Relaxed structures from a DFT study of the reaction Al(CH3)3* → Al(CH3)2* + CH3* on Al-terminated θ-CuAl2(001) precovered with 1.6 acac per nm²

They can include metastable forms and reference structures, such as a clean host or a free molecule. Learned potentials proposed many of the starting structures, and made any amorphous part.

A slab (Al80C15Cu30H21O6), relaxed in rev-vdW-DF2 with the first 60 atoms held:
152
Lattice="13.5152 0 0 0 13.5152 0 0 0 25" pbc="T T F"
Al 2.275 0.068 6
Al 5.474 0.428 6
Al 13.447 2.275 6
Al 3.131 2.635 6
Al 7.681 2.771 6
Al 10.88 3.131 6
Al 5.338 4.978 6
Al 8.537 5.338 6
Al 13.087 5.474 6
Al 2.771 5.834 6
Al 10.744 7.681 6
Al 0.428 8.041 6
Al 4.978 8.177 6
Al 8.177 8.537 6
Al 2.635 10.384 6
Al 5.834 10.744 6
Al 10.384 10.88 6
Al 0.068 11.24 6
Al 8.041 13.087 6
Al 11.24 13.447 6
Cu 0 0 7.218
Cu 9.461 1.352 7.218
Cu 5.406 2.703 7.218
Cu 1.352 4.055 7.218
Cu 10.812 5.406 7.218
Cu 6.758 6.758 7.218
Cu 2.703 8.109 7.218
Cu 12.164 9.461 7.218
Cu 8.109 10.812 7.218
Cu 4.055 12.164 7.218
Al 3.987 0.924 8.435
Al 7.186 1.284 8.435
Al 11.736 1.419 8.435
Al 1.419 1.779 8.435
Al 9.393 3.627 8.435
Al 12.591 3.987 8.435
Al 3.627 4.122 8.435
Al 6.826 4.482 8.435
Al 1.284 6.33 8.435
Al 4.482 6.69 8.435
Al 9.033 6.826 8.435
Al 12.232 7.186 8.435
Al 6.69 9.033 8.435
Al 9.889 9.393 8.435
Al 0.924 9.529 8.435
Al 4.122 9.889 8.435
Al 12.096 11.736 8.435
Al 1.779 12.096 8.435
Al 6.33 12.232 8.435
Al 9.529 12.591 8.435
Cu 0 0 9.653
Cu 9.461 1.352 9.653
Cu 5.406 2.703 9.653
Cu 1.352 4.055 9.653
Cu 10.812 5.406 9.653
Cu 6.758 6.758 9.653
Cu 2.703 8.109 9.653
Cu 12.164 9.461 9.653
Cu 8.109 10.812 9.653
Cu 4.055 12.164 9.653
Al 2.296 0.09 10.824
Al 13.432 2.293 10.813
Al 3.128 2.64 10.775
Al 10.903 3.131 10.788
Al 5.269 4.964 10.822
Al 8.528 5.261 10.764
Al 4.979 8.264 10.764
Al 8.291 8.506 10.787
Al 2.636 10.379 10.77
Al 10.391 10.909 10.766
Al 0.1 11.214 10.801
Al 7.997 13.081 10.79
Al 11.234 13.463 10.843
Al 5.441 0.418 10.925
Al 7.663 2.72 10.858
Al 13.111 5.489 10.9
Al 2.689 5.851 10.893
Al 10.853 7.654 10.921
Al 0.433 8.036 10.922
Al 5.834 10.809 10.897
Cu 13.498 0.007 12.128
Cu 9.481 1.345 12.118
Cu 1.341 4.03 12.069
Cu 10.879 5.405 12.144
Cu 12.194 9.483 12.079
Cu 8.08 10.76 12.142
Cu 4.026 12.168 12.083
Cu 5.396 2.672 12.206
Cu 6.746 6.746 12.164
Cu 2.691 8.109 12.172
Al 4.428 6.526 12.948
Al 6.506 9.04 12.943
Al 11.789 1.613 13.042
Al 1.541 1.714 13.018
Al 9.057 6.83 13
Al 11.997 11.776 13.048
Al 1.687 11.947 13.005
Al 7.216 1.08 13.062
Al 9.477 3.621 13.123
Al 6.981 4.415 13.056
Al 9.473 12.581 13.115
Al 9.999 9.609 13.173
Al 3.452 3.727 13.313
Al 3.716 10.048 13.299
Al 4.05 0.838 13.393
Al 12.686 4.104 13.368
Al 1.268 6.242 13.366
Al 12.273 7.249 13.383
Al 0.847 9.418 13.392
Al 6.252 12.154 13.422
O 3.813 5.315 14.23
O 9.679 8.1 14.226
O 5.285 9.633 14.229
O 4.571 0.1 14.969
O 13.317 4.545 15.007
C 2.5 5.739 14.96
C 11.009 7.727 14.956
O 0.167 8.928 15.001
C 5.72 10.922 14.99
H 10.248 5.722 15.396
H 3.339 7.714 15.381
H 7.683 10.055 15.421
C 0.799 4.023 15.736
C 2.068 4.52 15.7
C 11.415 8.958 15.688
C 12.679 9.463 15.72
C 4.498 11.372 15.713
C 4.015 12.648 15.71
C 10.637 6.612 15.921
C 2.908 6.849 15.914
H 13.473 11.444 15.918
H 2.037 13.456 15.867
H 0.012 2.043 15.965
C 6.809 10.472 15.95
H 2.797 4.084 16.399
H 10.676 9.403 16.369
H 4.043 10.661 16.417
H 11.537 6.296 16.47
H 2.016 7.207 16.451
H 7.156 11.338 16.535
C 2.832 13.069 16.529
C 0.409 2.858 16.596
H 9.877 6.951 16.649
C 13.064 10.643 16.561
H 3.648 6.49 16.652
H 6.432 9.708 16.654
H 12.212 11.039 17.127
H 2.431 12.241 17.126
H 3.117 0.382 17.198
H 1.255 2.48 17.184
H 13.11 3.152 17.278
H 0.351 10.359 17.261
